Relaxed structures from a DFT study of these cases:
- B in place of one Ti atom in the top plane of the Ti(0001) surface
- B in place of one Ti atom 2.2 Å below the Ti(0001) surface
- B in place of one Ti atom 4.5 Å below the Ti(0001) surface

They can include metastable forms, forms that only their symmetry keeps from distorting, and reference structures, such as a clean host or a free molecule. Many lattices were held, and may come from another functional. Learned potentials proposed many of the starting structures, and made any amorphous part.

A slab (1 B and 41 Ti atoms), relaxed in rev-vdW-DF2 with the first 14 atoms held:
42
Lattice="7.7096 0 0 -3.8548 6.6767 0 0 0 25" pbc="T T F"
Ti 6.058 0.318 5.5
Ti 1.101 1.272 5.5
Ti 3.855 2.225 5.5
Ti -1.101 3.179 5.5
Ti 1.652 4.133 5.5
Ti 4.405 5.087 5.5
Ti -0.551 6.041 5.5
Ti 4.406 0.636 7.805
Ti -0.551 1.59 7.805
Ti 2.203 2.543 7.805
Ti 4.956 3.497 7.805
Ti 0 4.451 7.805
Ti 2.753 5.405 7.805
Ti -2.203 6.359 7.805
Ti 3.833 2.185 10.133
Ti -1.089 3.166 10.121
Ti 1.673 4.132 10.148
Ti 4.409 5.097 10.123
Ti -0.537 6.045 10.146
Ti 6.053 0.346 10.17
Ti 1.073 1.282 10.158
Ti 4.945 3.474 12.341
Ti 2.225 2.526 12.432
Ti -0.064 4.443 12.409
Ti 2.751 5.465 12.439
Ti -2.162 6.36 12.41
Ti 4.448 0.572 12.499
Ti -0.598 1.592 12.503
Ti 1.585 4.148 14.648
Ti 4.345 5.017 14.63
Ti 1.054 1.234 14.738
Ti 4 2.183 14.726
Ti -1.092 3.278 14.774
Ti -0.599 6.108 14.901
Ti 6.109 0.125 15.175
B 2.918 4.869 16.454
Ti 2.266 2.578 16.787
Ti 4.91 3.569 16.891
Ti 0.47 4.679 16.928
Ti -2.755 6.309 16.858
Ti -0.465 1.878 16.968
Ti 4.218 0.781 17.071

A slab (1 B and 41 Ti atoms), relaxed in rev-vdW-DF2 with the first 14 atoms held:
42
Lattice="7.7096 0 0 -3.8548 6.6767 0 0 0 25" pbc="T T F"
Ti 6.058 0.318 5.5
Ti 1.101 1.272 5.5
Ti 3.855 2.225 5.5
Ti -1.101 3.179 5.5
Ti 1.652 4.133 5.5
Ti 4.405 5.087 5.5
Ti -0.551 6.041 5.5
Ti 4.406 0.636 7.805
Ti -0.551 1.59 7.805
Ti 2.203 2.543 7.805
Ti 4.956 3.497 7.805
Ti 0 4.451 7.805
Ti 2.753 5.405 7.805
Ti -2.203 6.359 7.805
Ti 6.047 0.315 10.123
Ti 1.149 1.272 10.132
Ti 3.844 2.234 10.146
Ti -1.095 3.196 10.12
Ti 4.395 5.103 10.147
Ti 1.631 4.112 10.171
Ti -0.544 6.009 10.156
Ti -0.522 1.591 12.339
Ti 4.378 0.671 12.41
Ti 4.996 3.442 12.411
Ti 2.703 5.37 12.439
Ti -2.199 6.383 12.428
Ti 2.237 2.612 12.503
Ti 0.024 4.412 12.506
Ti 6.14 0.298 14.619
Ti 4.436 5.016 14.647
Ti 1.068 1.406 14.725
Ti -0.495 6.018 14.738
Ti -1.186 3.131 14.768
Ti 3.827 2.149 14.908
Ti 1.792 4.272 15.183
B 3.151 5.83 16.44
Ti -2.253 6.402 16.8
Ti 4.733 0.163 16.861
Ti -0.592 1.513 16.886
Ti 4.51 3.801 16.932
Ti -0.318 4.379 16.969
Ti 2.165 2.306 17.071

A slab (1 B and 41 Ti atoms), relaxed in rev-vdW-DF2 with the first 14 atoms held:
42
Lattice="7.7096 0 0 -3.8548 6.6767 0 0 0 25" pbc="T T F"
Ti 6.058 0.318 5.5
Ti 1.101 1.272 5.5
Ti 3.855 2.225 5.5
Ti -1.101 3.179 5.5
Ti 1.652 4.133 5.5
Ti 4.405 5.087 5.5
Ti -0.551 6.041 5.5
Ti 4.406 0.636 7.805
Ti -0.551 1.59 7.805
Ti 2.203 2.543 7.805
Ti 4.956 3.497 7.805
Ti 0 4.451 7.805
Ti 2.753 5.405 7.805
Ti -2.203 6.359 7.805
Ti 6.046 0.359 10.131
Ti 1.088 1.229 10.13
Ti 3.87 2.216 10.146
Ti 1.62 4.146 10.13
Ti 4.412 5.049 10.105
Ti -1.052 3.224 10.219
Ti -0.499 6.014 10.174
Ti 2.172 2.606 12.311
Ti 2.858 5.437 12.342
Ti -0.571 1.579 12.415
Ti 4.892 3.476 12.44
Ti -2.109 6.314 12.405
Ti 4.312 0.642 12.507
Ti 0.071 4.647 12.743
B -0.784 6.271 14.397
Ti 1.183 1.3 14.626
Ti 2.104 4.015 14.648
Ti 5.945 0.082 14.681
Ti -1.047 3.187 14.693
Ti 4.721 5.165 14.71
Ti 3.935 1.823 15.003
Ti 0.263 5.011 16.231
Ti -1.636 6.624 16.567
Ti -0.57 1.638 16.726
Ti 2.906 5.505 16.821
Ti 2.295 2.602 16.937
Ti 5.069 3.561 16.877
Ti 4.669 0.791 17.517

A slab (1 B and 41 Ti atoms), relaxed in rev-vdW-DF2 with the first 14 atoms held:
42
Lattice="7.7096 0 0 -3.8548 6.6767 0 0 0 25" pbc="T T F"
Ti 6.058 0.318 5.5
Ti 1.101 1.272 5.5
Ti 3.855 2.225 5.5
Ti -1.101 3.179 5.5
Ti 1.652 4.133 5.5
Ti 4.405 5.087 5.5
Ti -0.551 6.041 5.5
Ti 4.406 0.636 7.805
Ti -0.551 1.59 7.805
Ti 2.203 2.543 7.805
Ti 4.956 3.497 7.805
Ti 0 4.451 7.805
Ti 2.753 5.405 7.805
Ti -2.203 6.359 7.805
Ti 1.086 1.243 10.112
Ti -1.053 3.199 10.116
Ti 1.644 4.137 10.122
Ti 4.42 5.097 10.142
Ti 6.004 0.358 10.185
Ti 3.85 2.184 10.151
Ti -0.534 6.073 10.189
Ti 4.948 3.397 12.336
Ti -0.512 1.607 12.37
Ti 2.135 2.601 12.363
Ti 2.767 5.373 12.363
Ti -0.098 4.574 12.498
Ti -2.146 6.356 12.477
Ti 4.257 0.547 12.761
Ti 6.241 0.361 14.627
B -0.788 5.824 14.633
Ti 1.321 1.217 14.671
Ti 3.78 2.469 14.708
Ti -1.179 3.198 14.697
Ti 1.386 4.384 14.7
Ti 4.53 5.055 14.699
Ti 4.274 0.446 16.31
Ti -0.467 1.641 16.763
Ti 2.079 2.684 16.806
Ti -0.246 4.652 16.759
Ti 2.775 5.389 16.781
Ti -2.126 6.38 16.787
Ti 4.924 3.509 16.964

A slab (1 B and 41 Ti atoms), relaxed in rev-vdW-DF2 with the first 14 atoms held:
42
Lattice="7.7096 0 0 -3.8548 6.6767 0 0 0 25" pbc="T T F"
Ti 6.058 0.318 5.5
Ti 1.101 1.272 5.5
Ti 3.855 2.225 5.5
Ti -1.101 3.179 5.5
Ti 1.652 4.133 5.5
Ti 4.405 5.087 5.5
Ti -0.551 6.041 5.5
Ti 4.406 0.636 7.805
Ti -0.551 1.59 7.805
Ti 2.203 2.543 7.805
Ti 4.956 3.497 7.805
Ti 0 4.451 7.805
Ti 2.753 5.405 7.805
Ti -2.203 6.359 7.805
Ti 3.773 2.214 10.116
Ti 1.687 4.213 10.115
Ti 4.461 5.017 10.115
Ti -0.549 6.04 10.096
Ti 6.174 0.401 10.219
Ti 0.976 1.326 10.216
Ti -1.08 3.04 10.218
Ti 4.429 0.652 12.297
Ti 0.007 4.423 12.3
Ti -2.229 6.371 12.298
B -0.544 1.589 12.393
Ti 2.051 2.577 12.374
Ti 5.008 3.344 12.374
Ti 2.862 5.516 12.374
Ti 6.006 0.57 14.517
Ti 0.916 1.093 14.522
Ti -0.849 3.101 14.523
Ti 3.714 2.17 14.611
Ti 1.682 4.286 14.613
Ti 4.53 4.984 14.611
Ti -0.546 6.039 14.639
Ti 2.04 2.539 16.625
Ti 5.046 3.352 16.627
Ti 2.838 5.55 16.625
Ti 4.443 0.637 16.776
Ti -0.007 4.422 16.785
Ti -2.219 6.378 16.781
Ti -0.546 1.589 16.908
